Relaxed structures: P-3m1 Ni2In3(01-11) on Pm-3m FeCo(110)

2 cells of Ni2In3(01-11) on 5 of FeCo(110), with [1-213] along [1-1-2]; the film is strained by +3.3% and −3.6% in the plane and +0.6% along its normal. The learned potential PET-MAD placed the film on the substrate, for up to three pairs of terminations. DFT then relaxed up to 6 Å on each side of the interface, with the rest of the substrate held and the rest of the film rigid, and the same atoms of each slab alone.

The interface (30 Co, 30 Fe, 24 In and 16 Ni atoms), relaxed in r2SCAN+rVV10:
100
Lattice="-5.6559 3.9993 0 -2.8279 -7.9986 0 0 0 36" pbc="T T F"
Fe -2.828 -5.999 6.532
Co -7.07 -3.999 6.532
Co -4.242 -3.999 6.532
Co -1.414 -3.999 6.532
Fe -5.656 -2 6.532
Fe -2.828 -2 6.532
Co -4.242 0 6.532
Co -1.414 0 6.532
Fe -5.656 2 6.532
Fe -2.828 2 6.532
Co -4.242 -5.999 8.532
Fe -5.656 -3.999 8.532
Fe -2.828 -3.999 8.532
Co -7.07 -2 8.532
Co -4.242 -2 8.532
Co -1.414 -2 8.532
Fe -5.656 0 8.532
Fe -2.828 0 8.532
Fe 0 0 8.532
Co -4.242 2 8.532
Fe -2.828 -5.999 10.531
Co -7.07 -3.999 10.531
Co -4.242 -3.999 10.531
Co -1.414 -3.999 10.531
Fe -5.656 -2 10.531
Fe -2.828 -2 10.531
Co -4.242 0 10.531
Co -1.414 0 10.531
Fe -5.656 2 10.531
Fe -2.828 2 10.531
Fe -2.827 -7.993 12.529
Co -4.233 -5.994 12.521
Fe -5.655 -3.995 12.54
Fe -2.829 -4 12.54
Co -7.073 -1.998 12.535
Co -4.248 -1.999 12.525
Co -1.418 -2.002 12.506
Fe -5.661 -0.005 12.535
Fe -2.829 0.001 12.517
Co -4.242 2.005 12.511
Fe -5.652 -5.997 14.499
Co -7.083 -3.987 14.532
Co -4.24 -4.005 14.539
Fe -2.818 -2.015 14.51
Co -7.069 -0.021 14.548
Co -4.229 -0.004 14.499
Co -1.425 -0.008 14.502
Fe -5.669 1.996 14.491
Fe -2.828 -5.997 14.569
Fe -5.666 -2.008 14.56
Co -4.254 2.039 16.34
Co -4.281 -5.993 16.428
Co -4.187 -2.008 16.398
Co -1.412 -2.038 16.404
Fe -5.568 -0.007 16.547
Fe -2.802 -0.005 16.547
Fe -5.652 -4.042 16.567
Co -7.088 -2.008 16.56
Fe -0.108 -0.013 16.581
Fe -2.86 -3.982 16.679
Ni -7.334 -4.131 18.529
Ni -6.807 0.018 18.526
In -5.459 -2.286 18.646
In -4.174 1.291 18.697
In -3.007 -5.802 18.844
In -1.44 -1.466 18.922
Ni -3.255 -3.273 19.852
Ni -1.936 0.741 20.032
In -5.509 -4.722 20.333
In -4.068 -0.791 20.539
In -8.184 -3.979 21.207
In -6.81 0.014 21.233
Ni -3.395 -5.493 21.635
Ni -1.903 -1.489 21.724
In -3.975 -3.079 22.411
In -2.576 0.967 22.463
Ni -6.115 -4.579 23.004
Ni -4.724 -0.617 23.043
In -7.021 -2.097 23.3
In -5.579 1.908 23.314
In -4.022 -5.292 24.474
In -2.608 -1.293 24.474
Ni -4.928 -2.79 24.821
Ni -3.514 1.209 24.821
In -6.975 -4.356 25.459
In -5.561 -0.357 25.459
Ni -7.633 -1.912 26.055
Ni -6.219 2.087 26.055
In -2.85 -3.414 26.43
In -1.436 0.585 26.43
In -5.581 -2.593 27.544
In -4.167 1.407 27.544
Ni -7.879 -4.094 27.918
Ni -6.465 -0.094 27.918
In -2.684 -5.726 28.801
In -1.27 -1.727 28.801
Ni -3.43 -3.258 28.928
Ni -2.016 0.742 28.928
In -5.564 -4.805 29.436
In -4.149 -0.806 29.436

The strained slab of P-3m1 Ni2In3(01-11) alone (24 In and 16 Ni atoms), relaxed in r2SCAN+rVV10:
40
Lattice="-5.6559 3.9993 0 -2.8279 -7.9986 0 0 0 25.6" pbc="T T F"
In -5.537 -2.663 7.335
In -4.123 1.336 7.335
Ni -7.721 -4.197 7.786
Ni -6.307 -0.198 7.786
In -2.801 -5.728 7.926
In -1.387 -1.729 7.926
Ni -3.263 -3.359 8.78
Ni -1.849 0.641 8.78
In -5.555 -4.864 9.189
In -4.141 -0.865 9.189
In -8.296 -4.05 10.285
In -6.882 -0.051 10.285
Ni -3.505 -5.555 10.662
Ni -2.091 -1.555 10.662
In -4.137 -3.111 11.243
In -2.723 0.888 11.243
Ni -6.184 -4.67 11.894
Ni -4.77 -0.671 11.894
In -7.095 -2.171 12.253
In -5.681 1.828 12.253
In -4.101 -5.37 13.357
In -2.687 -1.37 13.357
Ni -5.006 -2.868 13.704
Ni -3.592 1.131 13.704
In -7.053 -4.434 14.342
In -5.639 -0.435 14.342
Ni -7.711 -1.99 14.938
Ni -6.297 2.009 14.938
In -2.929 -3.492 15.312
In -1.514 0.507 15.312
In -5.659 -2.671 16.427
In -4.245 1.329 16.427
Ni -7.957 -4.172 16.801
Ni -6.543 -0.172 16.801
In -2.762 -5.804 17.684
In -1.348 -1.804 17.684
Ni -3.509 -3.335 17.811
Ni -2.095 0.664 17.811
In -5.642 -4.883 18.319
In -4.228 -0.883 18.319
